Relaxed structures: F-43m GaAs(110) on Pm-3m SrZrO3(110)

1 cell of GaAs(110) on 1 of SrZrO3(110), with [1-10] along [001]; the film is strained by +3.6% and +3.6% in the plane and −1.6% along its normal. The learned potential PET-MAD placed the film on the substrate, for up to three pairs of terminations. DFT then relaxed up to 6 Å on each side of the interface, with the rest of the substrate held and the rest of the film rigid, and the same atoms of each slab alone.

The interface (12 As, 12 Ga, 21 O, 7 Sr and 7 Zr atoms), relaxed in r2SCAN+rVV10:
59
Lattice="4.1398 0 0 0 5.8546 0 0 0 56" pbc="T T F"
O 2.075 4.827 6.582
O 0.002 2.68 7.291
Sr 0.002 0.119 7.439
Zr 2.072 3.133 7.494
O 2.071 1.164 8.653
O 2.069 4.005 9.254
Zr 2.07 0.033 10.331
O 0.001 5.761 10.372
Sr 0 3.079 10.537
O 2.07 1.464 11.847
O 2.07 4.391 11.847
Sr 0 0 13.311
O 0 2.927 13.311
Zr 2.07 2.927 13.311
O 2.07 1.464 14.774
O 2.07 4.391 14.774
O 0 0 16.238
Zr 2.07 0 16.238
Sr 0 2.927 16.238
O 2.07 1.464 17.702
O 2.07 4.391 17.702
Sr 0 0 19.166
O 0 2.927 19.166
Zr 2.07 2.927 19.166
O 2.07 1.464 20.629
O 2.07 4.391 20.629
Sr 0 3.059 21.894
O 0.002 0.005 22.04
Zr 2.072 5.826 22.139
O 2.069 3.956 23.15
O 2.077 0.8 24.052
O 0.002 2.828 24.424
Zr 2.068 2.764 24.737
Sr 0.009 5.514 25.161
O 2.094 4.265 26.114
As 0.064 1.889 27.531
Ga 2.129 3.335 27.804
Ga 0.075 0.515 29.562
As 2.144 4.943 29.627
As 0.076 1.985 31.554
Ga 2.146 3.414 31.572
Ga 0.076 0.496 33.526
As 2.146 4.917 33.526
As 0.076 1.989 35.491
Ga 2.146 3.423 35.492
Ga 0.076 0.496 37.457
As 2.146 4.917 37.457
As 0.076 1.989 39.422
Ga 2.146 3.423 39.422
Ga 0.076 0.496 41.388
As 2.146 4.917 41.387
As 0.076 1.989 43.353
Ga 2.146 3.423 43.353
Ga 0.078 0.486 45.309
As 2.149 4.894 45.329
As 0.081 2.007 47.284
Ga 2.151 3.433 47.356
Ga 0.075 0.091 48.791
As 2.147 4.769 49.44

The strained slab of F-43m GaAs(110) alone (12 As and 12 Ga atoms), relaxed in r2SCAN+rVV10:
24
Lattice="4.1398 0 0 0 5.8546 0 0 0 35.84" pbc="T T F"
As 0.086 1.87 6.921
Ga 2.157 3.051 7.566
Ga 0.094 0.536 9.005
As 2.162 4.964 9.074
As 0.094 1.997 11.031
Ga 2.166 3.444 11.049
Ga 0.093 0.526 13.006
As 2.164 4.946 13.005
As 0.094 2.019 14.971
Ga 2.163 3.453 14.971
Ga 0.093 0.526 16.936
As 2.164 4.946 16.936
As 0.094 2.019 18.901
Ga 2.163 3.453 18.902
Ga 0.093 0.526 20.867
As 2.164 4.946 20.867
As 0.094 2.019 22.832
Ga 2.163 3.453 22.832
Ga 0.096 0.515 24.789
As 2.166 4.924 24.808
As 0.098 2.037 26.763
Ga 2.169 3.462 26.836
Ga 0.093 0.121 28.27
As 2.164 4.798 28.919
